Relaxed structures from a DFT study of interstitial Li at the I1 stacking fault on (0001) in AlN (P63mc)

They can include metastable forms and reference structures, such as a clean host or a free molecule. Learned potentials proposed many of the starting structures, and made any amorphous part.

A guest at one site (Al132LiN132, charge +1), relaxed in r2SCAN:
265
Lattice="9.3213 -5.3817 0 0 10.7633 0 -1.5536 0.8969 27.4203" pbc="T T T"
N 4.661 -2.688 1.889
N 7.767 -2.688 1.889
N -0.001 0.003 1.889
N 3.107 0.003 1.89
N 6.214 0.003 1.889
N 1.553 2.694 1.889
N 4.66 2.694 1.889
N 7.767 2.694 1.889
N -0.001 5.385 1.889
N 3.107 5.385 1.889
N 6.214 5.385 1.889
N 1.553 8.075 1.89
Al 7.767 -4.482 2.484
Al 3.107 -1.791 2.484
Al 6.214 -1.791 2.484
Al 1.553 0.9 2.484
Al 4.66 0.9 2.484
Al 7.767 0.9 2.484
Al 0 3.591 2.484
Al 3.107 3.591 2.484
Al 6.214 3.591 2.484
Al 1.553 6.281 2.484
Al 4.66 6.281 2.484
Al -0.001 8.972 2.484
N 7.767 -4.482 4.38
N 3.107 -1.791 4.38
N 6.214 -1.791 4.38
N 1.553 0.9 4.38
N 4.66 0.9 4.38
N 7.767 0.9 4.38
N 0 3.591 4.38
N 3.107 3.591 4.38
N 6.214 3.591 4.38
N 1.553 6.282 4.38
N 4.66 6.281 4.38
N -0.001 8.972 4.38
Al 4.66 -2.688 4.97
Al 7.767 -2.688 4.971
Al 0 0.003 4.971
Al 3.106 0.003 4.97
Al 6.214 0.003 4.971
Al 1.553 2.693 4.971
Al 4.66 2.694 4.97
Al 7.768 2.694 4.971
Al 0 5.384 4.97
Al 3.107 5.385 4.971
Al 6.214 5.385 4.971
Al 1.553 8.076 4.97
N 4.66 -2.688 6.869
N 7.768 -2.689 6.869
N 0 0.003 6.869
N 3.106 0.003 6.869
N 6.214 0.003 6.869
N 1.553 2.693 6.869
N 4.661 2.694 6.869
N 7.768 2.694 6.869
N 0 5.384 6.869
N 3.107 5.385 6.869
N 6.214 5.385 6.869
N 1.553 8.076 6.869
Al 7.768 -4.482 7.457
Al 3.106 -1.791 7.455
Al 6.214 -1.792 7.455
Al 1.553 0.899 7.457
Al 4.66 0.9 7.455
Al 7.768 0.9 7.455
Al 0 3.59 7.455
Al 3.106 3.59 7.455
Al 6.214 3.591 7.455
Al 1.553 6.282 7.455
Al 4.661 6.282 7.455
Al 0 8.973 7.457
N 7.768 -4.483 9.359
N 3.106 -1.791 9.357
N 6.214 -1.792 9.356
N 1.552 0.899 9.359
N 4.659 0.9 9.356
N 7.768 0.901 9.355
N 0 3.59 9.357
N 3.106 3.59 9.356
N 6.215 3.591 9.357
N 1.552 6.282 9.355
N 4.661 6.282 9.356
N 0 8.974 9.359
Al 4.66 -2.688 9.937
Al 7.768 -2.688 9.94
Al 0 0.003 9.944
Al 3.106 0.003 9.94
Al 6.214 0.003 9.933
Al 1.553 2.693 9.94
Al 4.661 2.694 9.937
Al 7.768 2.694 9.94
Al 0 5.384 9.937
Al 3.107 5.385 9.933
Al 6.214 5.385 9.94
Al 1.553 8.076 9.94
N 4.658 -2.687 11.841
N 7.767 -2.689 11.845
N 3.106 0.004 11.845
N 6.214 0.003 11.834
N 1.554 2.693 11.845
N 4.662 2.695 11.841
N 7.768 2.694 11.845
N 0 5.382 11.841
N 3.107 5.385 11.834
N 6.214 5.385 11.845
N 1.552 8.075 11.845
N 0 0.003 11.854
Al 7.765 -4.481 12.427
Al 3.106 -1.791 12.424
Al 6.212 -1.788 12.416
Al 1.555 0.901 12.427
Al 4.664 0.9 12.416
Al 7.766 0.896 12.416
Al 0 3.59 12.424
Al 3.109 3.594 12.416
Al 6.215 3.591 12.424
Al 1.555 6.278 12.416
Al 4.656 6.282 12.416
Al 0 8.97 12.427
N 3.103 -1.789 14.347
N 6.208 -1.784 14.334
N 4.669 0.901 14.334
N 7.764 0.892 14.334
N 0 3.586 14.347
N 3.112 3.597 14.334
N 6.218 3.593 14.347
N 1.556 6.273 14.334
N 4.652 6.283 14.334
N 7.761 -4.478 14.358
N 1.559 0.904 14.358
N 0 8.965 14.357
Al 6.192 -3.572 14.913
Al 1.553 -0.894 14.937
Al 4.658 -0.889 14.934
Al 7.764 -0.899 14.934
Al 0 1.797 14.937
Al 3.128 1.809 14.913
Al 6.22 1.796 14.934
Al 1.556 4.483 14.934
Al 4.663 4.493 14.934
Al 7.767 4.488 14.937
Al 0 7.153 14.913
Al 3.101 7.178 14.934
N 6.163 -3.555 16.817
N 4.649 -0.883 16.84
N 7.763 -0.909 16.84
N 3.157 1.826 16.817
N 6.229 1.801 16.84
N 1.557 4.473 16.84
N 4.671 4.499 16.84
N 0 7.12 16.817
N 3.092 7.182 16.84
N 1.533 -0.882 16.859
N 0 1.774 16.859
N 7.787 4.499 16.859
Al 7.679 -4.431 17.347
Al 1.642 0.951 17.347
Al 0 8.87 17.347
Al 3.104 -1.79 17.434
Al 6.199 -1.774 17.43
Al 4.682 0.905 17.43
Al 7.76 0.879 17.43
Al 0 3.588 17.434
Al 3.122 3.607 17.43
Al 6.216 3.592 17.434
Al 1.56 6.26 17.43
Al 4.638 6.286 17.43
Li 0 0.003 18.535
N 7.797 -4.499 19.303
N 3.125 -1.801 19.334
N 6.224 -1.796 19.328
N 1.523 0.883 19.303
N 4.651 0.894 19.328
N 7.767 0.911 19.328
N 0 3.612 19.334
N 3.097 3.586 19.328
N 6.196 3.58 19.334
N 1.554 6.293 19.328
N 4.669 6.275 19.328
N 0 9.007 19.303
Al 6.223 -3.59 19.925
Al 4.673 -0.899 19.934
Al 7.766 -0.88 19.934
Al 3.098 1.792 19.925
Al 6.203 1.789 19.934
Al 1.555 4.501 19.934
Al 4.648 4.482 19.934
Al 0 7.189 19.925
Al 3.118 7.17 19.934
Al 1.612 -0.928 19.98
Al 0 1.865 19.98
Al 7.709 4.454 19.98
N 6.222 -3.589 21.817
N 1.558 -0.897 21.844
N 4.663 -0.897 21.825
N 7.769 -0.89 21.825
N 0 1.803 21.844
N 3.099 1.792 21.817
N 6.21 1.796 21.825
N 1.552 4.492 21.825
N 4.658 4.485 21.825
N 7.762 4.485 21.844
N 0 7.188 21.817
N 3.111 7.178 21.825
Al 7.765 -4.48 22.444
Al 3.118 -1.798 22.443
Al 6.218 -1.792 22.428
Al 1.556 0.901 22.444
Al 4.657 0.897 22.428
Al 7.767 0.904 22.428
Al 0 3.604 22.443
Al 3.103 3.59 22.428
Al 6.202 3.584 22.443
Al 1.554 6.286 22.428
Al 4.663 6.279 22.428
Al 0 8.97 22.444
N 7.768 -4.482 24.328
N 3.109 -1.792 24.327
N 6.215 -1.792 24.319
N 1.553 0.9 24.328
N 4.659 0.9 24.319
N 7.768 0.902 24.319
N 0 3.593 24.327
N 3.106 3.59 24.319
N 6.212 3.59 24.327
N 1.553 6.283 24.319
N 4.662 6.281 24.319
N 0 8.973 24.328
Al 6.213 -3.584 24.927
Al 1.555 -0.895 24.93
Al 4.662 -0.894 24.925
Al 7.766 -0.892 24.925
Al 0 1.799 24.93
Al 3.108 1.798 24.927
Al 6.213 1.795 24.925
Al 1.554 4.49 24.925
Al 4.658 4.488 24.925
Al 7.766 4.487 24.93
Al 0 7.177 24.927
Al 3.108 7.177 24.925
N 6.213 -3.585 26.818
N 1.553 -0.894 26.819
N 4.661 -0.894 26.816
N 7.767 -0.893 26.816
N 0 1.797 26.819
N 3.107 1.797 26.818
N 6.214 1.796 26.816
N 1.554 4.488 26.816
N 4.659 4.488 26.816
N 7.767 4.488 26.819
N 0 7.178 26.818
N 3.107 7.178 26.816
Al 3.108 -1.791 27.416
Al 6.214 -1.791 27.417
Al -1.554 0.9 27.417
Al 1.554 0.9 27.417
Al 4.66 0.9 27.417
Al 0 3.592 27.416
Al 3.107 3.591 27.417
Al 6.213 3.59 27.416
Al -1.554 6.282 27.417
Al 1.553 6.282 27.417
Al 4.66 6.281 27.417
Al 0 8.972 27.417

A guest at one site (Al132LiN132, charge +1), relaxed in r2SCAN:
265
Lattice="9.3213 -5.3817 0 0 10.7633 0 -1.5536 0.8969 27.4203" pbc="T T T"
N 4.664 -2.689 1.89
N 7.771 -2.689 1.89
N 0.003 0.001 1.89
N 3.11 0.001 1.89
N 6.218 0.001 1.89
N 1.557 2.692 1.89
N 4.664 2.692 1.89
N 7.771 2.692 1.89
N 0.003 5.383 1.89
N 3.11 5.383 1.89
N 6.218 5.383 1.89
N 1.557 8.074 1.89
Al 7.771 -4.483 2.48
Al 3.11 -1.792 2.481
Al 6.218 -1.792 2.481
Al 1.557 0.898 2.48
Al 4.664 0.898 2.48
Al 7.771 0.898 2.481
Al 0.003 3.589 2.481
Al 3.11 3.589 2.48
Al 6.217 3.589 2.48
Al 1.557 6.28 2.48
Al 4.664 6.28 2.481
Al 0.003 8.971 2.481
N 7.771 -4.483 4.379
N 3.11 -1.792 4.379
N 6.218 -1.792 4.379
N 1.557 0.899 4.379
N 4.664 0.898 4.379
N 7.771 0.898 4.379
N 0.003 3.589 4.379
N 3.11 3.589 4.379
N 6.217 3.589 4.379
N 1.557 6.28 4.379
N 4.664 6.28 4.379
N 0.003 8.971 4.379
Al 4.664 -2.689 4.964
Al 7.771 -2.69 4.965
Al 0.003 0.002 4.965
Al 3.111 0.002 4.965
Al 6.218 0.001 4.965
Al 1.557 2.692 4.965
Al 4.664 2.692 4.965
Al 7.771 2.692 4.964
Al 0.004 5.383 4.965
Al 3.11 5.383 4.965
Al 6.217 5.383 4.966
Al 1.557 8.074 4.966
N 4.664 -2.689 6.865
N 7.771 -2.69 6.866
N 0.003 0.002 6.866
N 3.111 0.002 6.866
N 6.218 0.001 6.867
N 1.557 2.692 6.867
N 4.664 2.692 6.866
N 7.771 2.692 6.865
N 0.004 5.383 6.866
N 3.11 5.383 6.866
N 6.217 5.383 6.867
N 1.557 8.074 6.867
Al 7.771 -4.484 7.449
Al 3.111 -1.792 7.448
Al 6.217 -1.794 7.448
Al 1.557 0.898 7.448
Al 4.664 0.898 7.449
Al 7.772 0.899 7.448
Al 0.003 3.589 7.448
Al 3.11 3.589 7.448
Al 6.217 3.588 7.448
Al 1.557 6.281 7.449
Al 4.663 6.281 7.448
Al 0.002 8.972 7.448
N 7.769 -4.484 9.355
N 3.112 -1.791 9.351
N 6.218 -1.795 9.351
N 1.557 0.898 9.352
N 4.666 0.897 9.355
N 7.774 0.899 9.351
N 0.003 3.589 9.353
N 3.11 3.589 9.353
N 6.217 3.587 9.351
N 1.557 6.282 9.355
N 4.661 6.281 9.351
N 0.001 8.973 9.351
Al 4.664 -2.689 9.933
Al 7.771 -2.69 9.93
Al 0.003 0.002 9.93
Al 3.11 0.002 9.93
Al 6.223 -0.002 9.926
Al 1.557 2.692 9.929
Al 4.664 2.692 9.93
Al 7.771 2.692 9.933
Al 0.003 5.383 9.93
Al 3.11 5.383 9.93
Al 6.212 5.38 9.926
Al 1.557 8.08 9.926
N 4.664 -2.689 11.84
N 7.774 -2.693 11.84
N 0.002 0.006 11.84
N 3.112 0.006 11.84
N 6.23 -0.006 11.829
N 1.557 2.692 11.836
N 4.661 2.689 11.84
N 7.771 2.692 11.84
N 0.008 5.382 11.84
N 3.106 5.382 11.84
N 6.205 5.376 11.829
N 1.557 8.088 11.829
Al 3.112 -1.788 12.419
Al 6.22 -1.796 12.419
Al 1.557 0.902 12.412
Al 4.681 0.888 12.392
Al 7.776 0.897 12.419
Al 0.006 3.588 12.412
Al 3.107 3.588 12.412
Al 6.214 3.586 12.419
Al 1.557 6.3 12.392
Al 4.659 6.279 12.419
Al 7.754 6.27 12.393
Al 0.002 8.975 12.419
N 3.113 -1.778 14.338
N 6.228 -1.802 14.338
N 4.712 0.87 14.313
N 7.785 0.893 14.338
N 6.206 3.579 14.338
N 1.557 6.336 14.313
N 4.65 6.275 14.338
N 7.722 6.252 14.313
N 0 8.985 14.338
N 1.557 0.923 14.354
N 0.024 3.577 14.354
N 3.089 3.577 14.354
Al 1.556 -0.892 14.945
Al 4.678 -0.912 14.939
Al 7.774 -0.898 14.945
Al -0.086 1.744 14.865
Al 3.199 1.744 14.865
Al 6.238 1.791 14.94
Al 4.66 4.484 14.945
Al 7.756 4.47 14.939
Al 1.557 4.589 14.865
Al -0.004 7.197 14.939
Al 3.117 7.197 14.939
Al 6.196 7.172 14.939
Li 1.556 2.692 16.045
N 6.227 -3.58 16.838
N 4.654 -0.891 16.838
N 7.753 -0.886 16.844
N 0.033 1.813 16.815
N 3.08 1.813 16.815
N 6.208 1.801 16.838
N 1.556 4.451 16.815
N 4.681 4.496 16.844
N 7.781 4.491 16.838
N 0.002 7.166 16.838
N 3.111 7.166 16.838
N 1.556 9.848 16.844
Al 7.779 -4.479 17.436
Al 6.204 -1.787 17.443
Al 4.655 0.903 17.436
Al 7.76 0.906 17.443
Al 6.23 3.595 17.443
Al 1.556 6.27 17.436
Al 4.675 6.288 17.443
Al 0.001 8.957 17.443
Al 3.112 8.957 17.443
Al 1.556 0.83 17.492
Al -0.056 3.623 17.492
Al 3.169 3.623 17.492
N 7.779 -4.479 19.327
N 6.215 -1.79 19.335
N 4.656 0.903 19.328
N 7.767 0.899 19.335
N 6.22 3.592 19.335
N 1.557 6.271 19.328
N 4.668 6.281 19.335
N 0.004 8.967 19.335
N 3.109 8.967 19.335
N 1.557 0.892 19.355
N -0.002 3.592 19.355
N 3.115 3.592 19.355
Al 6.22 -3.584 19.938
Al 4.66 -0.895 19.938
Al 6.214 1.798 19.938
Al 7.775 4.487 19.938
Al 0.002 7.173 19.938
Al 3.111 7.173 19.938
Al 7.759 -0.889 19.953
Al 0 1.794 19.955
Al 3.113 1.794 19.955
Al 1.556 4.489 19.955
Al 4.676 4.493 19.953
Al 1.557 9.854 19.953
N 6.219 -3.586 21.829
N 1.557 -0.898 21.837
N 4.663 -0.894 21.829
N 7.769 -0.894 21.837
N 0.003 1.795 21.838
N 3.11 1.795 21.838
N 6.216 1.796 21.829
N 1.557 4.486 21.838
N 4.666 4.487 21.837
N 7.772 4.487 21.829
N 0.004 7.175 21.829
N 3.11 7.175 21.829
Al 7.77 -4.484 22.438
Al 3.111 -1.794 22.435
Al 6.215 -1.793 22.435
Al 1.557 0.896 22.44
Al 4.665 0.898 22.437
Al 7.77 0.9 22.435
Al 0.001 3.59 22.44
Al 3.112 3.59 22.44
Al 6.22 3.589 22.435
Al 1.557 6.281 22.437
Al 4.665 6.282 22.435
Al 0.002 8.969 22.435
N 7.77 -4.484 24.328
N 3.111 -1.793 24.326
N 6.217 -1.793 24.326
N 1.557 0.898 24.329
N 4.664 0.898 24.328
N 7.771 0.899 24.326
N 0.003 3.589 24.329
N 3.111 3.589 24.329
N 6.218 3.589 24.326
N 1.557 6.281 24.328
N 4.664 6.281 24.326
N 0.003 8.97 24.326
Al 6.217 -3.586 24.927
Al 1.557 -0.897 24.926
Al 4.664 -0.896 24.927
Al 7.77 -0.895 24.926
Al 0.003 1.795 24.927
Al 3.111 1.795 24.927
Al 6.218 1.796 24.927
Al 1.557 4.487 24.927
Al 4.665 4.487 24.926
Al 7.771 4.486 24.927
Al 0.003 7.177 24.927
Al 3.111 7.177 24.927
N 6.218 -3.586 26.82
N 1.557 -0.896 26.819
N 4.664 -0.896 26.82
N 7.771 -0.895 26.819
N 0.003 1.795 26.82
N 3.111 1.795 26.82
N 6.217 1.795 26.82
N 1.557 4.486 26.82
N 4.664 4.486 26.819
N 7.771 4.486 26.82
N 0.003 7.177 26.82
N 3.11 7.177 26.82
Al 3.11 -1.793 27.415
Al 6.217 -1.792 27.415
Al -1.55 0.898 27.415
Al 1.557 0.898 27.414
Al 4.664 0.898 27.415
Al 0.003 3.589 27.414
Al 3.111 3.589 27.414
Al 6.218 3.589 27.415
Al -1.55 6.28 27.415
Al 1.557 6.28 27.415
Al 4.664 6.28 27.414
Al 0.003 8.971 27.415

A guest at one site (Al132LiN132, charge +1), relaxed in r2SCAN:
265
Lattice="9.3213 -5.3817 0 0 10.7633 0 -1.5536 0.8969 27.4203" pbc="T T T"
N 4.661 -2.691 1.885
N 7.768 -2.691 1.885
N 0 -0.001 1.884
N 3.107 -0.001 1.885
N 6.215 -0.001 1.884
N 1.554 2.69 1.885
N 4.661 2.69 1.885
N 7.768 2.69 1.885
N 0 5.381 1.885
N 3.107 5.382 1.884
N 6.214 5.381 1.885
N 1.554 8.072 1.885
Al 7.768 -4.485 2.48
Al 3.107 -1.794 2.48
Al 6.215 -1.794 2.48
Al 1.554 0.896 2.479
Al 4.661 0.896 2.479
Al 7.768 0.896 2.48
Al 0 3.587 2.48
Al 3.107 3.588 2.479
Al 6.215 3.587 2.48
Al 1.554 6.278 2.48
Al 4.661 6.278 2.48
Al 0 8.969 2.48
N 7.768 -4.485 4.375
N 3.107 -1.794 4.376
N 6.215 -1.794 4.376
N 1.554 0.897 4.375
N 4.661 0.896 4.375
N 7.768 0.896 4.376
N 0 3.587 4.375
N 3.107 3.587 4.375
N 6.214 3.587 4.376
N 1.554 6.278 4.375
N 4.661 6.278 4.376
N 0 8.969 4.376
Al 4.661 -2.691 4.966
Al 7.768 -2.691 4.966
Al 0 0 4.966
Al 3.107 0 4.966
Al 6.214 0 4.966
Al 1.554 2.69 4.966
Al 4.661 2.69 4.966
Al 7.768 2.69 4.966
Al 0 5.381 4.966
Al 3.107 5.381 4.966
Al 6.215 5.381 4.966
Al 1.554 8.072 4.966
N 4.661 -2.691 6.865
N 7.769 -2.691 6.865
N 0.001 0 6.865
N 3.107 0 6.864
N 6.214 0 6.864
N 1.554 2.69 6.865
N 4.66 2.69 6.864
N 7.768 2.69 6.865
N 0 5.381 6.865
N 3.107 5.381 6.865
N 6.215 5.381 6.864
N 1.554 8.072 6.864
Al 3.107 -1.794 7.45
Al 6.214 3.587 7.45
Al 7.768 -4.485 7.451
Al 6.215 -1.794 7.45
Al 1.554 0.897 7.452
Al 4.66 0.897 7.451
Al 7.768 0.896 7.45
Al 0.001 3.587 7.452
Al 3.107 3.587 7.452
Al 1.554 6.278 7.451
Al 4.661 6.278 7.45
Al 0.001 8.969 7.45
N 7.769 -4.485 9.352
N 3.107 -1.793 9.351
N 6.216 -1.794 9.351
N 1.554 0.898 9.354
N 4.66 0.897 9.352
N 7.768 0.895 9.351
N 0.001 3.587 9.354
N 3.106 3.587 9.354
N 6.213 3.587 9.351
N 1.554 6.277 9.352
N 4.66 6.277 9.351
N 0.001 8.97 9.351
Al 4.661 -2.691 9.929
Al 7.768 -2.691 9.935
Al 0.001 0 9.935
Al 3.107 0 9.935
Al 6.214 0 9.933
Al 1.554 2.69 9.939
Al 4.66 2.69 9.935
Al 7.768 2.69 9.929
Al 0 5.381 9.935
Al 3.107 5.381 9.935
Al 6.215 5.382 9.933
Al 1.554 8.071 9.933
N 4.661 -2.691 11.83
N 7.768 -2.691 11.84
N 0.001 -0.001 11.84
N 3.106 -0.001 11.84
N 6.212 0.001 11.836
N 1.554 2.69 11.849
N 4.66 2.691 11.84
N 7.768 2.69 11.83
N 0 5.38 11.84
N 3.108 5.38 11.84
N 6.216 5.382 11.836
N 1.554 8.07 11.836
Al 7.769 -4.485 12.419
Al 6.211 -1.794 12.412
Al 1.554 0.894 12.422
Al 4.66 0.897 12.419
Al 7.766 0.9 12.412
Al -0.002 3.588 12.422
Al 3.109 3.588 12.422
Al 6.218 3.587 12.412
Al 1.554 6.277 12.419
Al 4.663 6.281 12.412
Al -0.002 8.965 12.412
Al 3.109 8.965 12.412
N 7.772 -4.483 14.342
N 6.206 -1.793 14.329
N 4.657 0.899 14.342
N 7.763 0.903 14.329
N 6.223 3.589 14.329
N 1.554 6.274 14.342
N 4.666 6.285 14.329
N -0.003 8.961 14.329
N 3.11 8.961 14.329
N 1.554 0.889 14.353
N -0.006 3.591 14.353
N 3.114 3.591 14.353
Al 6.217 -3.583 14.929
Al 4.655 -0.898 14.929
Al 7.746 -0.885 14.908
Al 0 1.793 14.932
Al 3.108 1.793 14.932
Al 6.212 1.799 14.929
Al 1.554 4.484 14.932
Al 4.683 4.497 14.908
Al 7.774 4.484 14.929
Al -0.003 7.17 14.929
Al 3.111 7.17 14.929
Al 1.554 9.841 14.908
N 6.225 -3.577 16.835
N 4.646 -0.894 16.835
N 7.717 -0.868 16.812
N 6.204 1.804 16.835
N 4.712 4.513 16.812
N 7.783 4.488 16.835
N -0.004 7.16 16.835
N 3.112 7.16 16.835
N 1.554 9.807 16.812
N 0.02 1.805 16.854
N 3.087 1.805 16.854
N 1.554 4.461 16.854
Al 1.554 0.794 17.343
Al -0.088 3.638 17.343
Al 3.196 3.638 17.343
Al 7.77 -4.484 17.43
Al 6.193 -1.79 17.425
Al 4.659 0.898 17.43
Al 7.753 0.913 17.425
Al 6.236 3.592 17.426
Al 1.554 6.276 17.43
Al 4.676 6.295 17.425
Al -0.007 8.948 17.425
Al 3.114 8.948 17.425
Li 1.554 2.69 18.532
N 3.108 -1.783 19.324
N 6.224 -1.801 19.324
N 1.554 0.931 19.298
N 4.679 0.886 19.329
N 7.778 0.892 19.324
N 0.03 3.57 19.298
N 3.077 3.57 19.298
N 6.205 3.581 19.324
N 1.554 6.299 19.329
N 4.651 6.273 19.324
N 7.75 6.268 19.329
N -0.001 8.98 19.324
Al 1.554 -0.887 19.92
Al 4.672 -0.906 19.929
Al 7.777 -0.903 19.92
Al 6.227 1.788 19.929
Al 4.652 4.479 19.92
Al 7.757 4.476 19.929
Al -0.001 7.189 19.929
Al 3.109 7.189 19.929
Al 6.202 7.17 19.929
Al -0.059 1.759 19.975
Al 3.166 1.759 19.976
Al 1.554 4.552 19.975
N 1.554 -0.888 21.813
N 4.665 -0.898 21.821
N 7.776 -0.902 21.813
N -0.005 1.79 21.839
N 3.113 1.79 21.839
N 6.217 1.79 21.821
N 1.554 4.49 21.839
N 4.653 4.479 21.813
N 7.764 4.483 21.821
N 0.002 7.179 21.821
N 3.106 7.179 21.821
N 6.212 7.172 21.821
Al 3.108 -1.79 22.424
Al 6.217 -1.797 22.424
Al 1.554 0.894 22.44
Al 4.673 0.89 22.438
Al 7.772 0.895 22.424
Al -0.002 3.589 22.44
Al 3.11 3.589 22.44
Al 6.212 3.585 22.424
Al 1.554 6.292 22.438
Al 4.657 6.277 22.424
Al 7.756 6.271 22.438
Al -0.001 8.973 22.424
N 3.107 -1.793 24.315
N 6.216 -1.795 24.315
N 1.554 0.897 24.323
N 4.663 0.895 24.323
N 7.769 0.895 24.315
N 0.001 3.587 24.323
N 3.107 3.587 24.323
N 6.213 3.587 24.315
N 1.554 6.28 24.323
N 4.66 6.277 24.315
N 7.766 6.277 24.323
N 0.001 8.971 24.315
Al 4.662 -0.899 24.921
Al 7.767 -0.897 24.923
Al -0.001 1.792 24.925
Al 3.109 1.793 24.925
Al 6.217 1.794 24.921
Al 1.554 4.486 24.925
Al 4.662 4.485 24.923
Al 7.767 4.482 24.921
Al -0.001 7.177 24.921
Al 3.109 7.177 24.921
Al 6.212 7.175 24.921
Al 1.554 9.865 24.923
N 6.214 -3.588 26.812
N 1.554 -0.898 26.813
N 4.661 -0.898 26.812
N 7.768 -0.897 26.813
N 0 1.793 26.814
N 3.108 1.793 26.814
N 6.215 1.794 26.812
N 1.554 4.485 26.814
N 4.661 4.484 26.813
N 7.768 4.483 26.812
N 0 7.176 26.812
N 3.108 7.176 26.812
Al 3.108 -1.794 27.412
Al 6.214 -1.795 27.412
Al 1.554 0.896 27.413
Al 4.662 0.896 27.411
Al 0 3.587 27.413
Al 3.108 3.587 27.413
Al 6.215 3.587 27.412
Al -1.553 6.278 27.412
Al 1.554 6.279 27.411
Al 4.661 6.278 27.412
Al 7.767 6.278 27.411
Al 0 8.969 27.412
